Relaxed structures from a DFT study of an O vacancy near the interface of amorphous Al2O3 on amorphous InGa3Zn2O8

They can include metastable forms and reference structures, such as a clean host or a free molecule. Learned potentials proposed many of the starting structures, and made any amorphous part.

A periodic cell (Al104Ga60In20O315Zn40), relaxed in HSE06:
539
Lattice="11 11 0 -11 11 0 0 0 25.3497" pbc="T T T"
Ga -2.638 3.936 0.232
O -3.14 9.376 0.219
O 7.857 9.355 0.224
Ga -2.636 14.929 0.201
O 0.276 9.906 0.278
O 0.27 20.899 0.268
In 2.53 3.903 0.391
In 2.529 14.889 0.402
O -5.384 7.196 0.732
O 5.593 7.183 0.665
Zn -3.459 11.328 0.692
Zn 7.502 11.295 0.696
Zn -7.404 11.678 0.657
Zn 3.586 11.668 0.674
Ga -1.424 9.096 0.918
Ga 5.532 16.244 0.948
Ga -1.423 20.08 0.922
Ga 3.454 7.334 0.993
Ga -5.458 16.243 0.957
Ga 3.417 18.33 0.986
O -2.057 5.491 1.147
O 3.684 5.463 1.118
O -2.066 16.483 1.127
O 3.676 16.463 1.118
In -0.029 6.201 1.233
O 1.517 7.722 1.185
O -5.202 14.201 1.187
O 5.769 14.176 1.201
In -0.037 17.184 1.226
O 1.495 18.711 1.176
O -2.03 2.855 1.606
Zn -0.084 2.876 1.642
O -8.025 13.304 1.649
O -2.018 13.846 1.575
Zn -0.068 13.884 1.641
O 0.331 0.991 1.725
O -7.726 10.113 1.72
O 0.336 11.997 1.743
O 2.953 13.292 1.674
O 3.279 10.11 1.757
Zn -9.571 9.693 1.879
Zn 1.43 9.699 1.894
O 8.962 10.532 2.14
O -2.027 10.554 2.135
O 6.255 11.335 2.203
O -4.72 11.372 2.179
O 0.728 4.48 2.308
O -1.144 7.812 2.313
O -1.139 18.79 2.321
O 0.72 15.486 2.35
Ga -4.961 13.114 2.609
Ga 6.019 13.085 2.615
O -7.089 7.814 2.748
Zn -2.721 17.39 2.748
O -5.033 5.506 2.786
Zn -2.709 6.411 2.765
O 3.939 7.801 2.777
O -5.023 16.526 2.797
O -3.762 8.002 3.098
O 7.239 7.976 3.127
Ga -0.73 11.4 3.14
Ga 10.274 11.384 3.118
Zn -2.342 3.655 3.287
Ga -5.4 7.29 3.298
Zn -2.289 14.634 3.27
Ga 5.605 7.285 3.415
Ga -7.16 9.875 3.432
Ga -8.18 13.028 3.432
Ga 3.844 9.85 3.469
In -3.723 10.013 3.454
In 7.269 9.986 3.465
Ga 2.803 12.999 3.457
O 0.36 9.853 3.595
O 0.358 20.838 3.579
O -6.357 13.555 3.844
O 0.894 6.736 3.876
Ga -0.325 8.102 3.949
O 7.251 13.431 3.942
O -3.731 13.456 3.943
O 4.625 13.53 3.856
Zn -6.247 15.595 3.921
Zn 4.748 15.568 3.899
O 0.935 17.732 3.912
Ga 1.222 4.814 4.041
Ga -0.306 19.08 3.958
O -8.133 11.363 4.102
Ga 1.241 15.821 4.086
O 2.872 11.339 4.153
O -1.038 1.812 4.282
O -2.352 5.229 4.302
Zn 2.753 7.119 4.284
O -1.026 12.856 4.292
O -2.299 16.216 4.28
Zn 2.792 18.142 4.302
O 5.409 9.669 4.4
O -5.59 9.758 4.359
O 1.725 2.942 4.54
O 3.05 5.204 4.596
O 1.743 13.947 4.578
O 3.082 16.208 4.671
O -2.384 10.681 4.934
O -8.047 8.93 5.002
O 2.939 8.883 5.03
O 8.576 10.649 4.961
O -5.882 7.222 5.127
Zn 1.591 10.315 5.121
Zn -9.401 10.355 5.088
O 5.142 7.142 5.235
Ga -2.732 12.513 5.224
Ga 8.261 12.49 5.214
O -1.021 8.043 5.616
Ga -5.547 13.441 5.553
Ga 5.435 13.435 5.565
O 5.852 15.239 5.621
O -5.115 15.253 5.636
O -0.979 19.021 5.638
O 0.443 4.685 5.756
O 0.503 15.685 5.833
Zn -0.366 2.902 5.855
Ga -6.379 8.867 5.941
Zn -0.32 13.897 5.888
Ga 4.58 8.777 6
O -4.39 12.137 6.106
O 6.587 12.121 6.105
In -3.249 4.96 6.196
In -3.198 15.944 6.157
Zn 4.76 16.872 6.393
O -2.301 2.833 6.498
In 2.366 3.85 6.462
Zn 4.775 5.788 6.545
Zn -0.306 6.335 6.518
O -2.284 13.848 6.529
In 2.418 14.846 6.522
Zn -0.269 17.332 6.598
In 9.068 9.549 6.7
In -1.939 9.573 6.694
O 0.569 10.32 6.706
O -6.994 13.45 6.705
O 0.597 21.316 6.674
O 4.008 13.406 6.75
O 4.499 10.373 7.009
O -6.474 10.456 6.966
O -3.951 9.165 7.188
O 7.058 9.135 7.254
O 0.91 2.474 7.424
O -1.851 5.721 7.43
O 1.218 7.104 7.44
Ga -4.708 10.822 7.429
Ga 6.268 10.781 7.37
O -1.865 16.722 7.44
O 0.944 13.457 7.468
O 1.306 18.073 7.486
O -4.724 6.005 7.624
O 3.397 5.122 7.672
O -6.794 8.048 7.75
Zn -9.496 11.617 7.746
O 3.606 16.075 7.727
Ga 0.863 19.779 7.749
O 4.201 7.977 7.831
Ga 0.797 8.787 7.793
Zn 1.53 11.603 7.752
O -4.713 16.884 7.784
O -2.204 11.239 8.091
O 8.831 11.252 8.062
Ga -6.58 12.946 8.41
O -0.936 8.904 8.517
Ga 4.422 12.889 8.46
In -2.949 13.212 8.534
In 8.008 13.181 8.494
O -0.875 19.923 8.465
Ga -7.146 9.792 8.628
Zn 2.72 6.66 8.666
In -4.848 7.817 8.741
Ga 3.841 9.723 8.695
O 6.095 12.118 8.702
O -4.888 12.226 8.692
Zn 2.868 17.707 8.7
In 6.152 7.783 8.823
O -8.956 9.523 8.899
O 2.017 9.479 8.933
O 3.13 11.705 8.907
O -7.865 11.759 8.87
Ga 5.409 15.818 8.905
O -3.91 3.971 9.002
Ga 0.353 2.728 9.197
Zn -2.216 5.064 9.169
Ga -5.368 15.799 9.192
Zn -2.124 16.124 9.243
Ga 0.381 13.689 9.26
O -3.751 14.96 9.4
O -1.368 3.193 9.541
O -5.499 9.743 9.541
O -1.319 14.209 9.543
O -6.525 14.346 9.596
O 0.25 0.871 9.678
O 5.447 9.655 9.664
Ga 9.602 10.919 9.75
O 0.224 11.826 9.735
O 4.475 14.274 9.654
Ga -1.442 10.89 9.793
O 1.559 3.95 9.863
O -6.181 6.283 9.924
Ga -1.546 7.887 9.924
O 1.613 14.923 9.856
Ga -1.434 18.946 9.908
O -3.266 7.309 9.954
O -3.17 18.399 9.969
O 4.96 6.246 10.12
O -0.793 17.278 10.192
O -0.998 6.19 10.35
Zn -9.082 11.042 10.356
Zn 1.888 11.001 10.373
O 2.032 6.869 10.59
Zn 6.271 11.206 10.578
Zn -4.738 11.264 10.608
O -2.769 12.017 10.566
O 8.212 11.967 10.556
O 2.156 17.886 10.673
Ga 3.08 3.37 10.789
Ga 3.077 14.302 10.842
O -1.305 9.428 11.033
O -1.13 20.493 10.989
In 0.667 5.369 11.21
In 0.745 16.391 11.168
O -8.052 9.796 11.351
O 2.945 9.78 11.37
O 2.403 12.724 11.548
O -8.58 12.784 11.48
Zn -3.122 6.144 11.602
In -1.842 2.534 11.691
In -1.997 13.673 11.678
Ga 4.405 17.301 11.729
Zn -3.15 17.504 11.731
Ga 4.495 6.276 11.909
Ga 2.187 8.222 11.853
Ga 2.216 19.266 11.935
O 0.002 14.42 12
O -0.025 3.514 12.139
O -2.847 4.32 12.109
O 3.608 4.582 12.094
O -5.699 11.99 12.075
O 5.288 11.987 12.078
O 3.524 15.619 12.057
O -2.408 15.819 12.174
O -4.897 6.632 12.368
O 6.108 6.919 12.531
Zn -7.34 11.181 12.514
Zn 3.609 11.163 12.543
O -0.689 1.067 12.835
Ga 1.065 1.62 12.779
Ga 1.005 12.587 12.827
O 0.622 8.282 12.936
Ga -1.234 8.938 12.86
Ga -1.095 20.173 12.858
O 3.483 7.441 12.968
O -2.336 7.458 12.99
O 3.55 18.445 12.967
O -2.496 18.976 12.972
O 0.635 19.304 13.022
O -0.83 12.209 13.066
O -3.468 13.757 13.241
O 0.722 5.631 13.3
O 0.607 16.624 13.279
Ga 6.183 12.794 13.428
Ga -4.145 7.866 13.502
O -9.05 11.129 13.496
Ga 6.768 8.309 13.606
O -3.94 9.633 13.563
O 1.889 11.09 13.553
O 8.027 13.058 13.645
Ga -4.833 12.526 13.685
O 5.979 14.604 13.692
Al 0.123 15.013 13.69
Zn 3.497 3.694 13.789
Al -3.209 4.048 13.818
O 6.576 10.096 13.836
Zn 4.132 15.123 13.789
Al -2.866 15.317 13.779
Al 0.143 4.094 13.909
O 1.523 2.895 14.025
O 1.35 13.844 14.109
Al 0.731 7.075 14.242
Al 0.663 18.034 14.303
O -1.149 9.853 14.455
O 9.769 10.062 14.463
O -6.044 13.682 14.48
O -1.511 4.078 14.584
Ga 9.447 11.957 14.593
O -1.345 14.945 14.637
O -3.537 5.567 14.793
Al -7.24 7.501 14.807
Al 3.764 7.498 14.793
Ga -1.195 11.716 14.816
O -3.496 16.603 14.817
O 4.201 5.714 15.033
O -7.589 9.34 15.001
Al -4.148 10.619 14.973
O 4.2 16.689 15.038
O -5.214 7.54 15.057
O 5.786 7.662 15.138
O 3.419 9.306 15.101
Al -8.954 10.527 15.118
Al 2.06 10.481 15.177
O 5.528 12.357 15.156
O 2.097 17.796 15.245
O 2.099 6.906 15.284
O -0.586 7.218 15.367
Al 6.511 10.876 15.383
O -0.691 18.281 15.384
O 3.331 14.427 15.55
Al -2.166 6.419 15.636
Al -5.133 5.758 15.661
Al -5.136 16.86 15.661
O -0.411 1.978 15.811
O 3.053 3.615 15.828
O 0.69 4.362 15.848
Al 1.474 2.591 15.874
Al 2.469 5.281 15.935
O -2.698 11.271 15.901
Al 1.587 13.531 15.888
Al 2.589 16.151 15.898
Al -2.298 17.571 15.893
Al -0.974 8.893 16.015
O 8.109 11.395 15.953
O -8.692 12.021 16.027
O -0.291 12.866 16.044
Al -0.983 20.033 15.969
O 0.758 20.675 16.028
O -2.674 8.124 16.062
O 8.301 8.341 16.094
O 0.729 9.681 16.086
O 2.399 11.958 16.068
Al 4.832 13.684 16.199
Al -6.326 14.021 16.181
O 0.925 15.284 16.154
O -5.096 9.813 16.27
Al -1.131 3.625 16.388
Al -1.045 14.565 16.427
O 5.86 15.106 16.503
Al -6.786 9.454 16.589
O 5.769 9.843 16.57
O -5.151 15.276 16.602
Al -4.358 8.189 16.672
Al 6.653 8.295 16.782
Al 4.114 9.352 16.752
O -1.976 5.208 16.942
O -6.864 7.74 16.946
O -2.816 13.838 16.914
O -1.919 16.155 16.93
O -2.817 2.891 16.977
O 4.129 7.653 17.088
O -4.091 17.472 17.124
O -4.313 6.361 17.2
Al -3.621 4.432 17.374
Al -2.921 12.172 17.431
Al -3.562 15.383 17.365
Al 8.077 12.237 17.511
O -6.535 12.972 17.55
O -7.947 10.251 17.553
O 2.755 16.371 17.628
O 2.554 5.404 17.677
O 2.968 10.193 17.669
O 4.424 12.941 17.701
Al 1.295 20.663 17.739
O 1.615 2.608 17.806
Al 1.225 9.639 17.807
O 1.693 13.548 17.837
Al -8.185 12.072 17.859
Al 2.807 12.026 17.953
O -0.745 9.109 18.099
Al 3.02 18.051 18.133
O -0.689 20.142 18.075
O -0.588 3.497 18.222
Al 2.942 7.036 18.223
O -0.579 14.478 18.233
Al 1.313 15.374 18.242
O 1.544 19.008 18.227
O 1.469 7.986 18.299
O -4.356 11.592 18.275
Al 1.239 4.374 18.412
O -4.089 8.566 18.394
O 6.66 11.636 18.368
O 6.957 8.57 18.508
O -1.542 11.828 18.491
O 9.504 11.832 18.477
Al 0.043 12.815 18.53
Al 0.045 1.832 18.556
O 0.163 5.759 18.635
O -9.947 11.236 18.57
O 0.985 11.211 18.61
O 0.246 16.765 18.556
Al -3.686 6.87 18.91
Al -1.398 16.087 18.942
Al -3.617 17.863 18.937
Al -0.104 18.468 18.927
Al -1.483 5.087 18.989
Al -0.189 7.456 18.999
O -1.871 17.897 19.04
O -3.405 4.786 19.096
O -1.95 6.896 19.124
Al -5.718 12.58 19.13
O -3.369 15.816 19.068
Al 5.251 12.556 19.246
Al -4.513 10.074 19.348
Al -1.446 10.264 19.341
Al 9.584 10.256 19.328
Al 6.489 10.085 19.444
O -7.438 11.983 19.588
O -6.151 9.374 19.664
O 4.823 9.375 19.666
O 3.517 11.923 19.697
O 3.572 6.819 19.828
O 3.58 17.849 19.776
O 1.978 15.281 20.033
O 1.962 4.276 20.107
O -4.935 6.471 20.103
O 6.073 6.459 20.071
O -4.914 13.937 20.079
O -2.945 10.046 20.205
O 8.102 10.116 20.235
O 6.057 13.932 20.153
O 0.589 1.905 20.261
O 0.57 12.908 20.259
Al -9.893 11.157 20.466
Al 1.064 11.168 20.494
Al -4.743 15.719 20.502
Al 6.239 15.726 20.531
Al 5.023 7.851 20.648
O 2.17 9.747 20.598
O -8.745 9.788 20.583
Al -7.072 10.541 20.64
O -5.161 11.498 20.579
O -1.134 4.71 20.704
O 0.265 7.504 20.713
Al -5.993 7.859 20.66
Al 3.846 10.446 20.698
O 5.853 11.481 20.655
O -1.109 15.744 20.665
O 0.311 18.529 20.651
O -0.481 10.336 20.781
Al 3.038 16.52 20.784
O -0.425 21.318 20.752
Al 3.041 5.51 20.854
Al 1.406 14.074 21.21
Al 1.4 3.041 21.267
O 4.47 4.593 21.372
Al -4.325 12.85 21.445
O 4.458 15.625 21.385
Al 6.675 12.85 21.495
Al 0.153 16.86 21.515
Al 1.85 19.173 21.52
Al 0.137 5.832 21.557
Al 1.814 8.164 21.551
O 6.379 8.625 21.573
O -4.661 8.594 21.651
O 1.9 6.274 21.95
O -7.312 8.204 21.9
O 3.691 8.261 21.887
Al -3.294 9.571 21.883
Al 7.729 9.605 21.892
O 1.904 17.267 21.905
O -3.733 4.894 22.048
O -2.651 13.36 21.957
O 8.345 13.364 21.993
O -3.712 15.893 22.012
Al -2.019 15.242 22.131
Al -2.05 4.231 22.167
O -8.216 13.445 22.244
O 2.768 13.47 22.24
O -9.889 11.41 22.264
O 1.094 11.402 22.285
O 0.515 3.999 22.409
O 0.507 15.002 22.378
O -6.964 10.962 22.455
O 4.002 10.957 22.484
Al -0.287 10.181 22.599
Al -6.768 14.384 22.642
Al 4.218 14.403 22.65
Al -0.264 21.186 22.577
O -1.811 9.057 22.718
O -1.113 17.062 22.749
O -1.79 20.074 22.713
O -1.128 6.032 22.793
O -3.793 11.101 22.835
O -5.275 13.464 22.817
O 7.214 11.107 22.872
O 5.708 13.464 22.854
O 0.906 8.838 23.049
Al -8.414 11.817 23.032
Al 2.565 11.848 23.038
O 0.921 19.839 23.026
O 5.094 6.425 23.352
Al -2.476 12.365 23.441
Al -4.345 16.778 23.421
Al -4.35 5.781 23.458
O -5.919 6.403 23.465
Al -6.706 7.925 23.496
Al 4.29 7.933 23.483
Al -5.517 10.814 23.51
Al 5.47 10.826 23.508
Al 8.533 12.371 23.476
Al -1.666 18.488 23.535
Al -1.673 7.481 23.554
O -0.978 11.48 23.87
O 10.043 11.49 23.861
O -1.67 14.797 23.925
O -1.678 3.774 23.955
O -3.342 7.12 24.048
O -3.339 18.122 24.012
Al 0.085 3.982 24.076
O 5.468 9.161 24.123
Al 0.096 14.974 24.051
O -5.548 9.164 24.161
O -6.885 14.492 24.398
O 4.102 14.482 24.412
O 2.968 8.028 24.642
O 2.957 19.029 24.642
O -8.843 11.551 24.681
O 2.154 11.567 24.693
O -4.308 4.591 24.841
Al 1.135 8.398 24.788
O -3.413 12.926 24.844
Al -5.228 13.609 24.75
Al 5.76 13.593 24.77
O -4.311 15.598 24.809
Al 1.126 19.396 24.772
O -5.82 11.879 24.883
O 5.178 11.86 24.908
O 7.581 12.91 24.876
O 0.971 5.164 25.009
O -0.655 7.717 24.99
Al 6.65 8.194 25.037
O 0.971 16.146 25.013
O -0.659 18.71 24.979
O 0.57 2.601 25.062
Al -4.353 8.202 25.066
O 0.558 13.596 25.057
Al 0.446 0.756 25.207
Al 0.44 11.757 25.218
